Relaxed surfaces of InAsGe2 (Pmn21)

Miller indices refer to the conventional cell with roughly a = 4.2 Å, b = 8.3 Å, c = 5.9 Å. A slab's termination, or an adsorbate's site, needn't be the most stable one. Unless it was free, the lattice is the bulk crystal's, which may come from another functional.

A (010) slab (4 As, 8 Ge and 4 In atoms), relaxed in r2SCAN+rVV10:
16
Lattice="4.1186 0 0 0 5.898 0 0 0 28.7676" pbc="T T F"
As 0 1.169 6.921
In 2.059 2.646 7.571
Ge 0 0.174 9.179
Ge 2.059 4.666 9.254
Ge 0 1.685 11.143
Ge 2.059 3.09 11.168
In 0 0.051 13.202
As 2.059 4.331 13.275
As 0 1.382 15.493
In 2.059 3 15.566
Ge 0 0.141 17.599
Ge 2.059 4.634 17.625
Ge 0 1.717 19.514
Ge 2.059 3.123 19.589
In 0 5.595 21.196
As 2.059 4.118 21.847

A (100) slab (6 As, 12 Ge and 6 In atoms), relaxed in r2SCAN+rVV10:
24
Lattice="5.898 0 0 0 8.3405 0 0 0 24.6366" pbc="T T F"
As 1.332 1.196 6.853
Ge 1.86 5.026 6.891
In 0.351 7.154 7.552
Ge 0.371 3.22 7.671
In 2.811 1.17 9.079
Ge 2.894 5.115 9.201
As 4.158 7.225 9.16
Ge 4.453 3.208 9.304
As 1.238 1.119 11.228
Ge 5.884 3.217 11.335
Ge 1.522 5.154 11.265
In 5.743 7.205 11.299
In 2.794 1.135 13.337
Ge 2.935 5.123 13.301
Ge 4.471 3.187 13.371
As 4.187 7.222 13.409
Ge 1.504 5.132 15.333
Ge 5.843 3.225 15.435
As 1.209 1.116 15.476
In 5.76 7.171 15.557
Ge 3.32 5.12 16.966
In 3.3 1.187 17.085
Ge 4.809 3.314 17.746
As 4.281 7.144 17.784

A (101) slab (8 As, 16 Ge and 8 In atoms), relaxed in r2SCAN+rVV10 with the first 16 atoms held:
32
Lattice="7.1937 0 0 0 8.3405 0 0 0 25.4133" pbc="T T F"
In 3.586 1.161 10.547
In 7.183 7.179 10.547
Ge 0.059 3.231 10.595
Ge 3.655 5.109 10.595
As 1.079 1.127 11.307
As 4.675 7.214 11.307
Ge 4.937 3.212 11.49
Ge 1.34 5.129 11.49
In 1.228 1.161 13.924
In 4.825 7.179 13.924
Ge 4.894 3.231 13.972
Ge 1.297 5.109 13.972
As 5.914 1.127 14.684
As 2.317 7.214 14.684
Ge 2.578 3.212 14.867
Ge 6.175 5.129 14.867
Ge 2.365 3.256 6.909
Ge 5.962 5.085 6.909
In 6.054 1.215 7.668
In 2.457 7.126 7.668
As 3.445 1.195 7.867
As 7.042 7.145 7.867
Ge 0.187 3.421 8.118
Ge 3.784 4.92 8.118
In 5.766 0.894 17.365
Ge 2.485 3.101 17.375
Ge 6.082 5.24 17.375
In 2.17 7.447 17.365
Ge 0.039 3.124 17.699
Ge 3.636 5.217 17.699
As 3.401 1.159 18.494
As 6.998 7.181 18.494

A (122) slab (10 As, 20 Ge and 10 In atoms), relaxed in r2SCAN+rVV10 with the first 8 atoms held:
40
Lattice="10.1311 0 0 -3.4336 9.6208 0 0 0 22.9627" pbc="T T F"
As 0.723 7.513 11.327
As 0.766 0.444 11.411
In 3.341 7.424 11.413
In 3.384 0.414 11.531
Ge 6.781 4.998 11.48
Ge 7.691 2.72 11.635
Ge 0.042 2.772 11.583
Ge 4.3 4.979 11.552
As 0.652 0.167 6.837
As 7.405 2.789 7.009
Ge 0.732 7.059 7.079
Ge 4.123 4.888 7.277
In -0.305 9.467 7.604
In -0.186 2.468 7.717
Ge 6.529 4.799 7.924
Ge 3.046 7.032 7.901
As 4.114 8.739 9.198
In 6.761 8.7 9.189
As 4.129 1.615 9.313
In 6.747 1.663 9.384
Ge 0.046 6.212 9.354
Ge 3.391 3.936 9.505
Ge 7.699 6.232 9.499
Ge 0.92 3.935 9.582
As 7.461 6.308 13.472
As 4.139 8.875 13.482
Ge 0.98 3.825 13.63
Ge 3.457 3.851 13.613
In -0.041 6.268 13.554
Ge 4.42 1.584 13.671
Ge 6.889 1.609 13.704
In 6.773 8.882 13.675
Ge 3.207 0.128 15.164
Ge -0.036 2.266 15.189
In 3.028 7.237 15.181
In 6.564 4.578 15.271
As 3.973 4.872 15.794
As 0.534 7.582 15.848
Ge 7.735 2.272 15.973
Ge 0.93 0.207 16.077
